Relaxed structures from a DFT study of the reaction O-Sn(iPr)(NMe2)2* + H2O → O-Sn(iPr)(NMe2)(OH)* + HNMe2 (co-reactant's ligand exchange; following O-H* + Sn(iPr)(NMe2)3 → O-Sn(iPr)(NMe2)2* + HNMe2; the grafted Sn is bonded to two O of the surface) on amorphous InGaZnO4 with 6.9 OH per nm²

They can include metastable forms and reference structures, such as a clean host or a free molecule. Learned potentials proposed many of the starting structures, and made any amorphous part.

A slab (C7Ga12H34In12N2O56SnZn12), relaxed in r2SCAN+rVV10 with the first 49 atoms held:
136
Lattice="10.829 0 0 0.3179 10.7511 0 0 0 30" pbc="T T F"
H 6.159 1.301 6.038
H 9.985 6.903 6
O 6.706 1.677 6.732
H 1.832 8.44 6.737
O 10.09 6.826 6.95
O 8.868 9.608 7.05
H 6.772 5.285 7.134
O 2.513 8.651 7.381
H 3.297 10.146 7.561
Zn 3.717 7.121 7.902
Zn 6.086 3.032 8.03
O 6.423 4.947 7.963
O 2.601 5.678 8.016
In 7.698 0.346 8.124
Zn 0.766 6.134 8.088
Ga 9.493 8.29 8.071
O 3.888 10.652 8.162
O 5.386 7.717 8.442
O 4.489 2.702 9.114
O 0.259 7.92 9.051
O 1.716 3.176 9.243
Zn 1.709 9.127 9.236
Ga 4.83 9.322 9.173
O 7.258 2.042 9.269
In 2.622 1.39 9.402
H 9.552 5.044 9.396
O 10.501 5.272 9.447
O 8.415 7.617 9.45
O 6.345 10.305 9.376
In 3.377 4.463 9.578
In 6.727 6.307 9.645
O 9.246 10.39 9.787
O 0.994 0.127 9.881
O 3.435 8.628 10.243
In 5.629 1.426 10.6
O 8.09 4.944 10.619
O 4.987 5.459 10.582
Ga 10.218 0.599 10.681
O 9.913 2.411 10.734
Zn 8.079 2.971 10.749
In 10.23 7.105 10.838
In 7.68 9.351 10.783
In 0.573 3.853 10.89
O 3.678 0.929 11.12
O 2.184 5.177 11.183
Zn 4.381 7.154 11.381
O 6.286 7.765 11.385
O 6.467 2.804 11.964
Zn 2.419 8.978 11.968
O 0.549 8.526 11.87
O 6.561 0.059 11.974
O 1.538 2.317 12.122
O 10.389 5.549 12.201
Zn 5.674 4.566 12.283
Ga 8.676 4.983 12.429
O 9.987 0.357 12.542
O 8.746 8.327 12.492
Ga 2.892 1.204 12.882
O 3.312 7.335 12.9
Ga 7.085 7.548 13.057
Ga 10.28 9.348 13.097
O 8.923 3.31 13.184
O 7.181 5.724 13.215
In 2.324 5.429 13.259
O 2.99 10.132 13.346
In 10.801 2.208 13.511
In 6.522 1.238 13.6
O 4.297 4.647 13.68
O 4.446 1.679 13.873
Zn 4.065 8.628 14.173
O 5.982 8.373 14.254
O 0.967 4.081 14.392
O 1.65 1.398 14.591
O 1.19 6.664 14.621
Ga 4.749 3.266 14.78
O 10.724 9.571 14.876
O 6.606 2.883 15.013
Ga 8.383 3.372 14.967
O 7.719 10.702 15.022
H 1.698 7.301 15.16
Zn 1.834 10.303 15.221
O 9.675 2.112 15.449
O 9.04 5.016 15.482
Ga 10.976 5.358 15.535
H 5.843 5.952 15.483
Zn 9.184 0.297 15.688
O 2.879 8.688 15.735
Ga 6.887 9.192 15.653
O 8.191 7.923 15.976
In 1.505 2.567 16.304
O 3.633 3.182 16.271
O 6.205 5.642 16.324
Zn 10.103 8.401 16.333
Ga 7.95 6.17 16.459
H 3.403 8.809 16.538
O 10.571 6.685 16.919
H 3.866 3.768 16.999
O 0.586 4.276 17.039
O 5.678 9.482 16.98
O 1.276 0.536 17.065
H 5.527 10.425 17.096
O 9.857 10.089 17.395
H 0.431 0.273 17.464
H 2.366 6.819 17.914
H 9.797 2.374 17.98
H 9.134 10.089 18.028
H 7.589 3.825 18.21
N 8.365 5.783 18.378
Sn 10.567 5.35 18.523
H 2.024 1.623 18.683
O 2.111 2.588 18.654
H 6.44 5.023 18.809
H 2.821 5.37 18.822
C 7.483 4.701 18.851
C 2.476 6.402 18.919
H 8.783 7.798 18.862
H 7.075 7.349 19.023
H 0.567 8.458 18.969
C 9.8 2.351 19.073
H 1.284 2.955 19.089
C 8.104 7.002 19.174
H 10.315 1.429 19.385
H 8.759 2.26 19.418
H 3.26 6.974 19.427
N 10.473 3.523 19.616
C 1.166 6.5 19.703
H 7.732 4.416 19.878
C 0.755 7.95 19.918
H 8.253 6.81 20.243
H 1.564 8.495 20.417
H 10.69 8.047 20.538
H 1.28 5.995 20.666
C 10.324 3.571 21.059
H 9.272 3.557 21.385
H 10.81 2.703 21.528
H 10.791 4.468 21.471

A slab (C5Ga12H27In12NO56SnZn12), relaxed in r2SCAN+rVV10 with the first 49 atoms held:
126
Lattice="10.829 0 0 0.3179 10.7511 0 0 0 30" pbc="T T F"
H 6.159 1.301 6.038
H 9.985 6.903 6
O 6.706 1.677 6.732
H 1.831 8.44 6.737
O 10.09 6.826 6.95
O 8.868 9.608 7.05
H 6.772 5.285 7.134
O 2.513 8.651 7.381
H 3.297 10.146 7.561
Zn 3.717 7.121 7.902
Zn 6.086 3.032 8.03
O 6.423 4.947 7.963
O 2.601 5.678 8.016
In 7.698 0.346 8.124
Zn 0.766 6.134 8.088
Ga 9.493 8.29 8.071
O 3.888 10.652 8.162
O 5.386 7.717 8.442
O 4.489 2.702 9.114
O 0.259 7.92 9.051
O 1.716 3.176 9.243
Zn 1.709 9.127 9.236
Ga 4.83 9.322 9.173
O 7.258 2.042 9.269
In 2.622 1.39 9.402
H 9.552 5.044 9.396
O 10.501 5.272 9.447
O 6.345 10.305 9.376
O 8.415 7.617 9.45
In 3.377 4.463 9.578
In 6.727 6.307 9.645
O 9.246 10.389 9.787
O 0.994 0.127 9.881
O 3.435 8.629 10.243
In 5.629 1.426 10.6
O 8.09 4.944 10.619
O 4.987 5.459 10.582
Ga 10.218 0.599 10.681
O 9.913 2.411 10.734
Zn 8.079 2.971 10.749
In 10.23 7.105 10.838
In 7.68 9.351 10.783
In 0.573 3.853 10.89
O 3.678 0.929 11.12
O 2.184 5.177 11.183
Zn 4.381 7.154 11.381
O 6.287 7.765 11.385
O 6.467 2.804 11.964
Zn 2.419 8.977 11.968
O 0.559 8.506 11.882
O 6.574 0.072 11.97
O 1.538 2.336 12.106
O 10.385 5.536 12.202
Zn 5.67 4.562 12.276
Ga 8.673 4.966 12.446
O 9.98 0.33 12.533
O 8.758 8.322 12.469
Ga 2.895 1.202 12.883
O 3.312 7.327 12.903
Ga 7.101 7.561 13.059
Ga 10.285 9.325 13.109
O 8.909 3.301 13.232
O 7.183 5.734 13.219
In 2.331 5.434 13.261
O 3.022 10.121 13.329
In 10.757 2.177 13.441
In 6.524 1.251 13.6
O 4.303 4.645 13.679
O 4.442 1.699 13.895
O 5.979 8.449 14.191
Zn 4.069 8.637 14.167
O 0.959 4.08 14.414
O 1.614 1.344 14.491
O 1.252 6.643 14.706
Ga 4.775 3.285 14.814
O 10.738 9.51 14.888
O 6.624 2.868 15.029
O 7.778 10.722 14.994
Ga 8.413 3.335 15.054
H 5.724 5.841 15.109
H 1.764 7.309 15.211
Zn 1.825 10.296 15.23
O 9.743 2.079 15.455
O 9.038 5 15.542
Ga 0.208 5.359 15.616
Ga 6.93 9.214 15.587
Zn 9.239 0.26 15.721
O 8.187 7.851 15.724
O 2.876 8.698 15.732
O 6.006 5.623 16.007
In 1.463 2.605 16.116
O 3.595 3.249 16.278
Ga 7.732 6.154 16.271
Zn 10.056 8.294 16.326
H 3.376 8.783 16.553
H 3.689 4.046 16.813
O 1.374 0.686 17.021
O 10.525 6.593 17.022
O 5.801 9.404 16.994
O 0.702 4.235 17.123
H 5.68 10.33 17.224
O 9.84 9.984 17.374
H 9.529 2.7 17.527
H 0.655 0.449 17.619
H 9.137 10.032 18.028
O 8.977 3.293 18.054
N 7.974 5.975 18.226
H 6.813 4.21 18.287
Sn 9.985 5.024 18.282
H 8.896 7.839 18.615
H 5.94 5.694 18.735
H 7.122 7.873 18.701
C 6.889 5.158 18.812
C 8.014 7.277 18.922
H 1.768 6.374 19.443
H 7.098 4.958 19.868
H 0.46 7.458 19.895
H 1.539 3.801 19.957
H 8.069 7.12 20.005
C 10.858 5.338 20.231
C 0.972 6.535 20.174
H 10.888 3.206 20.711
C 0.74 4.058 20.657
H 10.029 5.546 20.914
H 1.444 6.69 21.151
H 1.197 4.188 21.644

A slab (C5Ga12H27In12NO56SnZn12), relaxed in r2SCAN+rVV10 with the first 49 atoms held:
126
Lattice="10.829 0 0 0.3179 10.7511 0 0 0 30" pbc="T T F"
H 6.159 1.301 6.038
H 9.985 6.903 6
O 6.706 1.677 6.732
H 1.831 8.44 6.737
O 10.09 6.826 6.95
O 8.868 9.608 7.05
H 6.772 5.285 7.134
O 2.513 8.651 7.381
H 3.297 10.146 7.561
Zn 3.717 7.121 7.902
Zn 6.086 3.032 8.03
O 6.423 4.947 7.963
O 2.601 5.678 8.016
In 7.698 0.346 8.124
Zn 0.766 6.134 8.088
Ga 9.493 8.29 8.071
O 3.888 10.652 8.162
O 5.386 7.717 8.442
O 4.489 2.702 9.114
O 0.259 7.92 9.051
O 1.716 3.176 9.243
Zn 1.709 9.127 9.236
Ga 4.83 9.322 9.173
O 7.258 2.042 9.269
In 2.622 1.39 9.402
H 9.552 5.044 9.396
O 10.501 5.272 9.447
O 6.345 10.305 9.376
O 8.415 7.617 9.45
In 3.377 4.463 9.578
In 6.727 6.307 9.645
O 9.246 10.389 9.787
O 0.994 0.127 9.881
O 3.435 8.629 10.243
In 5.629 1.426 10.6
O 8.09 4.944 10.619
O 4.987 5.459 10.582
Ga 10.218 0.599 10.681
O 9.913 2.411 10.734
Zn 8.079 2.971 10.749
In 10.23 7.105 10.838
In 7.68 9.351 10.783
In 0.573 3.853 10.89
O 3.678 0.929 11.12
O 2.184 5.177 11.183
Zn 4.381 7.154 11.381
O 6.287 7.765 11.385
O 6.467 2.804 11.964
Zn 2.419 8.977 11.968
O 0.558 8.507 11.882
O 6.574 0.071 11.97
O 1.538 2.335 12.106
O 10.386 5.537 12.202
Zn 5.669 4.561 12.277
Ga 8.673 4.967 12.444
O 9.979 0.33 12.533
O 8.758 8.321 12.469
Ga 2.894 1.201 12.882
O 3.311 7.327 12.903
Ga 7.101 7.559 13.058
Ga 10.285 9.325 13.11
O 8.91 3.302 13.231
O 7.184 5.732 13.218
In 2.329 5.435 13.261
O 3.023 10.121 13.329
In 10.758 2.177 13.442
In 6.524 1.25 13.601
O 4.302 4.645 13.679
O 4.442 1.699 13.894
O 5.98 8.444 14.194
Zn 4.07 8.636 14.168
O 0.959 4.08 14.413
O 1.613 1.345 14.491
O 1.248 6.644 14.707
Ga 4.773 3.285 14.813
O 10.738 9.511 14.889
O 6.623 2.869 15.027
Ga 8.412 3.339 15.049
O 7.777 10.721 14.995
H 5.737 5.846 15.116
H 1.761 7.308 15.213
Zn 1.826 10.297 15.231
O 9.74 2.083 15.458
O 9.041 5.001 15.544
Ga 0.208 5.358 15.618
Ga 6.93 9.212 15.589
Zn 9.238 0.263 15.721
O 8.19 7.854 15.738
O 2.878 8.699 15.733
O 6.017 5.625 16.015
In 1.461 2.604 16.118
O 3.594 3.246 16.277
Ga 7.742 6.153 16.283
Zn 10.059 8.299 16.332
H 3.384 8.789 16.55
H 3.688 4.041 16.816
O 1.374 0.685 17.021
O 10.53 6.597 17.028
O 5.788 9.41 16.985
O 0.703 4.238 17.121
H 5.672 10.337 17.215
O 9.85 9.993 17.375
H 9.538 2.717 17.545
H 0.647 0.447 17.61
H 9.155 10.044 18.037
O 8.999 3.303 18.094
N 7.983 5.979 18.241
H 6.839 4.202 18.315
Sn 10.005 5.036 18.3
H 8.879 7.859 18.613
H 5.938 5.687 18.705
H 7.102 7.879 18.654
C 6.892 5.163 18.819
C 7.993 7.296 18.91
H 1.295 7.001 19.561
H 7.075 4.991 19.885
H 8.021 7.164 19.997
H 0.885 4.614 20.223
C 10.89 5.335 20.249
C 0.63 6.742 20.386
H 10.666 7.493 20.416
H 9.531 3.958 21.264
H 1.196 6.831 21.32
C 9.935 4.966 21.377
H 9.093 5.66 21.433
H 10.452 5.014 22.342

A slab (C5Ga12H27In12NO56SnZn12), relaxed in r2SCAN+rVV10 with the first 49 atoms held:
126
Lattice="10.829 0 0 0.3179 10.7511 0 0 0 30" pbc="T T F"
H 6.159 1.301 6.038
H 9.985 6.903 6
O 6.706 1.677 6.732
H 1.831 8.44 6.737
O 10.09 6.826 6.95
O 8.868 9.608 7.05
H 6.772 5.285 7.134
O 2.513 8.651 7.381
H 3.297 10.146 7.561
Zn 3.717 7.121 7.902
Zn 6.086 3.032 8.03
O 6.423 4.947 7.963
O 2.601 5.678 8.016
In 7.698 0.346 8.124
Zn 0.766 6.134 8.088
Ga 9.493 8.29 8.071
O 3.888 10.652 8.162
O 5.386 7.717 8.442
O 4.489 2.702 9.114
O 0.259 7.92 9.051
O 1.716 3.176 9.243
Zn 1.709 9.127 9.236
Ga 4.83 9.322 9.173
O 7.258 2.042 9.269
In 2.622 1.39 9.402
H 9.552 5.044 9.396
O 10.501 5.272 9.447
O 6.345 10.305 9.376
O 8.415 7.617 9.45
In 3.377 4.463 9.578
In 6.727 6.307 9.645
O 9.246 10.389 9.787
O 0.994 0.127 9.881
O 3.435 8.629 10.243
In 5.629 1.426 10.6
O 8.09 4.944 10.619
O 4.987 5.459 10.582
Ga 10.218 0.599 10.681
O 9.913 2.411 10.734
Zn 8.079 2.971 10.749
In 10.23 7.105 10.838
In 7.68 9.351 10.783
In 0.573 3.853 10.89
O 3.678 0.929 11.12
O 2.184 5.177 11.183
Zn 4.381 7.154 11.381
O 6.287 7.765 11.385
O 6.467 2.804 11.964
Zn 2.419 8.977 11.968
O 0.559 8.505 11.883
O 6.575 0.072 11.97
O 1.538 2.336 12.106
O 10.385 5.535 12.203
Zn 5.67 4.562 12.275
Ga 8.672 4.965 12.447
O 9.98 0.329 12.533
O 8.759 8.321 12.468
Ga 2.895 1.202 12.883
O 3.312 7.326 12.904
Ga 7.101 7.561 13.058
Ga 10.285 9.323 13.109
O 8.907 3.3 13.235
O 7.183 5.734 13.218
In 2.331 5.435 13.26
O 3.023 10.121 13.329
In 10.756 2.177 13.439
In 6.527 1.255 13.599
O 4.303 4.645 13.679
O 4.443 1.7 13.894
O 5.979 8.45 14.19
Zn 4.069 8.637 14.167
O 0.96 4.08 14.414
O 1.614 1.343 14.49
O 1.251 6.644 14.708
Ga 4.776 3.285 14.814
O 10.739 9.508 14.889
O 6.625 2.87 15.03
O 7.779 10.725 14.993
Ga 8.415 3.334 15.06
H 5.715 5.838 15.099
H 1.764 7.309 15.214
Zn 1.826 10.295 15.229
O 9.746 2.077 15.453
O 9.038 5.006 15.532
Ga 0.207 5.36 15.614
Ga 6.93 9.217 15.584
Zn 9.241 0.258 15.719
O 8.186 7.853 15.72
O 2.878 8.698 15.733
O 5.999 5.627 15.998
In 1.462 2.604 16.113
O 3.593 3.251 16.277
Ga 7.725 6.155 16.259
Zn 10.054 8.292 16.325
H 3.381 8.787 16.552
H 3.684 4.051 16.809
O 1.375 0.686 17.02
O 10.522 6.59 17.025
O 5.8 9.409 16.991
O 0.693 4.231 17.122
H 5.679 10.336 17.218
O 9.835 9.982 17.374
H 9.516 2.692 17.508
H 0.658 0.449 17.62
O 8.951 3.293 18.012
H 9.128 10.029 18.022
N 7.961 5.973 18.216
H 6.793 4.212 18.267
Sn 9.969 5.016 18.27
H 8.884 7.835 18.606
H 5.928 5.696 18.732
H 7.11 7.868 18.696
C 6.876 5.155 18.8
C 8.002 7.272 18.915
H 1.679 6.453 19.504
H 1.577 3.855 19.916
H 7.088 4.945 19.854
H 8.06 7.113 19.997
H 0.319 7.452 19.998
C 10.818 5.301 20.235
C 0.874 6.542 20.237
H 0.12 3.154 20.623
C 0.758 4.04 20.616
H 9.974 5.439 20.918
H 1.334 6.675 21.222
H 1.195 4.149 21.614

A slab (C5Ga12H27In12NO56SnZn12), relaxed in r2SCAN+rVV10 with the first 49 atoms held:
126
Lattice="10.829 0 0 0.3179 10.7511 0 0 0 30" pbc="T T F"
H 6.159 1.301 6.038
H 9.985 6.903 6
O 6.706 1.677 6.732
H 1.832 8.44 6.737
O 10.09 6.826 6.95
O 8.868 9.608 7.05
H 6.772 5.285 7.134
O 2.513 8.651 7.381
H 3.297 10.146 7.561
Zn 3.717 7.121 7.902
Zn 6.086 3.032 8.03
O 6.423 4.947 7.963
O 2.601 5.678 8.016
In 7.698 0.346 8.124
Zn 0.766 6.134 8.088
Ga 9.493 8.29 8.071
O 3.888 10.652 8.162
O 5.386 7.717 8.442
O 4.489 2.702 9.114
O 0.259 7.92 9.051
O 1.716 3.176 9.243
Zn 1.709 9.127 9.236
Ga 4.83 9.322 9.173
O 7.258 2.042 9.269
In 2.622 1.39 9.402
H 9.552 5.044 9.396
O 10.501 5.272 9.447
O 8.415 7.617 9.45
O 6.345 10.305 9.376
In 3.377 4.463 9.578
In 6.727 6.307 9.645
O 9.246 10.39 9.787
O 0.994 0.127 9.881
O 3.435 8.628 10.243
In 5.629 1.426 10.6
O 8.09 4.944 10.619
O 4.987 5.459 10.582
Ga 10.218 0.599 10.681
O 9.913 2.411 10.734
Zn 8.079 2.971 10.749
In 10.23 7.105 10.838
In 7.68 9.351 10.783
In 0.573 3.853 10.89
O 3.678 0.929 11.12
O 2.184 5.177 11.183
Zn 4.381 7.154 11.381
O 6.286 7.765 11.385
O 6.467 2.804 11.964
Zn 2.419 8.978 11.968
O 0.552 8.525 11.871
O 6.567 0.07 11.977
O 1.541 2.337 12.18
O 10.394 5.542 12.199
Zn 5.673 4.563 12.286
Ga 8.677 4.978 12.436
O 9.983 0.345 12.53
O 8.751 8.316 12.464
Ga 2.914 1.224 12.874
O 3.315 7.345 12.905
Ga 7.095 7.556 13.057
Ga 10.257 9.336 13.095
O 8.908 3.32 13.216
O 7.183 5.732 13.215
In 2.327 5.43 13.266
O 3.012 10.147 13.313
In 10.756 2.175 13.51
In 6.536 1.26 13.608
O 4.296 4.648 13.679
O 4.436 1.701 13.895
O 6 8.438 14.21
Zn 4.094 8.622 14.177
O 0.95 4.091 14.433
O 1.567 1.318 14.663
O 1.245 6.673 14.663
Ga 4.758 3.286 14.817
O 10.735 9.537 14.854
O 6.612 2.901 15.011
Ga 8.397 3.395 15.029
Zn 1.798 10.196 14.986
O 7.77 10.74 15.017
H 5.902 5.878 15.217
H 1.758 7.308 15.198
O 9.702 2.13 15.446
O 9.065 5.024 15.568
Ga 0.198 5.417 15.616
Ga 6.913 9.235 15.622
O 2.896 8.757 15.738
Zn 9.191 0.338 15.809
O 8.214 7.949 15.867
O 6.153 5.677 16.127
In 1.433 2.691 16.199
O 3.611 3.269 16.296
Ga 7.876 6.222 16.415
Zn 10.097 8.438 16.41
H 3.467 8.965 16.491
H 3.712 4.077 16.815
O 5.606 9.49 16.861
O 10.52 6.699 16.976
O 0.843 4.443 17.132
H 5.692 10.351 17.282
O 9.886 10.097 17.426
O 0.972 1.226 17.602
H 10.692 10.542 17.745
H 10.077 2.732 18.327
H 1.564 1.219 18.359
H 7.159 4.133 18.404
Sn 10.254 5.227 18.429
N 8.156 5.996 18.352
O 9.444 3.407 18.613
H 8.839 7.986 18.679
H 6.145 5.537 18.821
C 7.137 5.088 18.921
H 7.097 7.765 18.88
C 8.075 7.3 19.045
H 1.794 7.232 19.073
H 0.366 8.053 19.691
H 2.225 4.721 19.787
C 1.105 7.282 19.919
H 7.344 4.906 19.98
H 8.212 7.164 20.123
C 0.463 5.926 20.191
C 1.489 4.866 20.582
H 1.023 3.9 20.788
H 1.675 7.609 20.795
H 10.54 6.017 20.981
H 2.032 5.176 21.481

A slab (C5Ga12H27In12NO56SnZn12), relaxed in r2SCAN+rVV10 with the first 49 atoms held:
126
Lattice="10.829 0 0 0.3179 10.7511 0 0 0 30" pbc="T T F"
H 6.159 1.301 6.038
H 9.985 6.903 6
O 6.706 1.677 6.732
H 1.831 8.44 6.737
O 10.09 6.826 6.95
O 8.868 9.608 7.05
H 6.772 5.285 7.134
O 2.513 8.651 7.381
H 3.297 10.146 7.561
Zn 3.717 7.121 7.902
Zn 6.086 3.032 8.03
O 6.423 4.947 7.963
O 2.601 5.678 8.016
In 7.698 0.346 8.124
Zn 0.766 6.134 8.088
Ga 9.493 8.29 8.071
O 3.888 10.652 8.162
O 5.386 7.717 8.442
O 4.489 2.702 9.114
O 0.259 7.92 9.051
O 1.716 3.176 9.243
Zn 1.709 9.127 9.236
Ga 4.83 9.322 9.173
O 7.258 2.042 9.269
In 2.622 1.39 9.402
H 9.552 5.044 9.396
O 10.501 5.272 9.447
O 6.345 10.305 9.376
O 8.415 7.617 9.45
In 3.377 4.463 9.578
In 6.727 6.307 9.645
O 9.246 10.389 9.787
O 0.994 0.127 9.881
O 3.435 8.629 10.243
In 5.629 1.426 10.6
O 8.09 4.944 10.619
O 4.987 5.459 10.582
Ga 10.218 0.599 10.681
O 9.913 2.411 10.734
Zn 8.079 2.971 10.749
In 10.23 7.105 10.838
In 7.68 9.351 10.783
In 0.573 3.853 10.89
O 3.678 0.929 11.12
O 2.184 5.177 11.183
Zn 4.381 7.154 11.381
O 6.287 7.765 11.385
O 6.467 2.804 11.964
Zn 2.419 8.977 11.968
O 0.555 8.513 11.882
O 6.567 0.065 11.974
O 1.538 2.332 12.105
O 10.392 5.543 12.201
Zn 5.668 4.561 12.282
Ga 8.676 4.984 12.43
O 9.973 0.333 12.532
O 8.754 8.322 12.481
Ga 2.89 1.198 12.883
O 3.313 7.328 12.905
Ga 7.094 7.555 13.057
Ga 10.285 9.33 13.114
O 8.915 3.31 13.189
O 7.187 5.729 13.22
In 2.324 5.433 13.262
O 3.026 10.12 13.328
In 10.762 2.173 13.445
In 6.513 1.234 13.609
O 4.297 4.645 13.683
O 4.438 1.689 13.896
O 5.986 8.409 14.225
Zn 4.07 8.634 14.175
O 0.951 4.069 14.422
O 1.617 1.352 14.502
O 1.217 6.637 14.673
Ga 4.759 3.277 14.806
O 10.735 9.545 14.892
O 6.618 2.873 15.019
Ga 8.402 3.354 14.983
O 7.752 10.712 15.024
H 1.724 7.298 15.186
Zn 1.832 10.311 15.245
H 5.826 5.9 15.253
O 9.712 2.099 15.434
O 9.06 4.979 15.55
Ga 0.183 5.353 15.621
Ga 6.916 9.194 15.627
Zn 9.216 0.287 15.732
O 2.872 8.708 15.736
O 8.207 7.882 15.853
In 1.443 2.623 16.131
O 6.123 5.633 16.132
O 3.593 3.246 16.279
Ga 7.858 6.157 16.378
Zn 10.088 8.362 16.358
H 3.389 8.798 16.547
H 3.689 4.042 16.816
O 1.371 0.711 17.036
O 10.582 6.657 16.99
O 5.723 9.415 16.977
O 0.711 4.284 17.129
H 5.601 10.344 17.191
O 9.882 10.047 17.401
H 0.631 0.478 17.612
H 7.364 3.898 18.144
H 9.199 10.069 18.077
H 9.853 2.194 18.184
N 8.179 5.843 18.299
Sn 10.37 5.309 18.539
H 6.217 5.133 18.669
C 7.251 4.792 18.76
H 8.681 7.833 18.8
H 6.942 7.476 18.883
C 7.944 7.078 19.079
C 9.657 2.324 19.252
H 8.575 2.38 19.389
H 0.673 7.351 19.374
H 9.999 1.415 19.763
H 0.61 3.368 19.804
C 10.358 3.547 19.831
H 7.447 4.529 19.802
O 0.35 6.572 19.839
H 8.05 6.884 20.15
C 9.951 3.858 21.264
H 8.88 4.051 21.352
H 10.483 4.725 21.657
H 10.173 3.002 21.912
